Fr2PdF6 (Fm-3m)

Fr2PdF6 was built from Fr2NiF6 (Fm-3m; itself a constructed crystal) by replacing Ni by Pd.

How was it computed?
We optimised the atoms and lattice with plane-wave HSE06 in VASP, keeping the symmetry. For comparison we relaxed it with r2SCAN (VASP) and the machine-learned potential PET-MAD-S 1.6.

Computing times, on virtual CPUs of a shared Intel Xeon server
Method | k-points | One run
HSE06 (VASP) | 2×2×2 | 4.3 min on 2 CPUs
r2SCAN (VASP) | 5×5×5 | 5.2 min on 1 CPU
mBJ (VASP) | 5×5×5 | 8.5 min on 1 CPU
MN12-SX (VASP) | 3×3×3 | 10 min on 8 CPUs
PET-MAD-S 1.6 | n/a | under 1 s on 1 CPU
One run is the wall time to compute the 9-atom cell from scratch, at fixed geometry with those k-points, plus any analysis of its bands, orbitals and charges, which differs between methods. Semilocal runs correct the energies, forces and stresses of HSE06 (VASP) for a coarse k-mesh, and a single run's time leaves them out.

Optical values are for the mean permittivity over polarisations, from direct transitions, broadened by 0.1 eV or more, and lack excitons, local fields and phonons. They have a k-mesh of their own (10×10×10), which can leave them a few per cent off. For HSE06 they come from its own bands, often on a coarser mesh. The onset of absorption is not the band gap. In tests on known crystals, it was typically 23% too low in PBEsol and 8% too low in r2SCAN, but 9% too high with the hybrid HSE06. In tests on transparent crystals, the index at 589 nm was typically 11% too high in PBEsol and 6% too high in r2SCAN, and 3 or 4% off with the hybrid HSE06. The HSE06 k-mesh is coarse, which can put its gap about 0.1 eV off.

Where are the atoms?
data_Fr2PdF6
_symmetry_space_group_name_H-M 'Fm-3m'
_symmetry_Int_Tables_number 225
_cell_length_a 9.304
_cell_length_b 9.304
_cell_length_c 9.304
_cell_angle_alpha 90
_cell_angle_beta 90
_cell_angle_gamma 90
loop_
_atom_site_label
_atom_site_fract_x
_atom_site_fract_y
_atom_site_fract_z
F1 0 0 0.2053
Pd1 0 0 0
Fr1 0.25 0.25 0.25

What is known of its stability?
At 0 K, PET-MAD-S 1.6 finds no imaginary vibration in a supercell of 72 atoms.

What does the calculation predict?
Band gap (eV): HSE06 gives 4.58, r2SCAN gives 2.65
Formation energy (eV/atom): HSE06 gives −2.182, r2SCAN gives −2.333
Volume per atom (Å³): HSE06 gives 22.37, r2SCAN gives 21.46, PET-MAD-S 1.6 gives 20.32
Onset of strong absorption (10 per μm), in eV: HSE06 gives 5.91, r2SCAN gives 4.26
Reflectance at 589 nm (%): HSE06 gives 5.0, r2SCAN gives 7.0

In HSE06 the gap is indirect; the valence edge is mainly F p and Pd d; the conduction edge is mainly Pd d and F p. The Bethe-Salpeter method HSE06+BSE in the program VASP has no result, as its attraction between an electron and a hole came out nearly as large as the gap, or larger.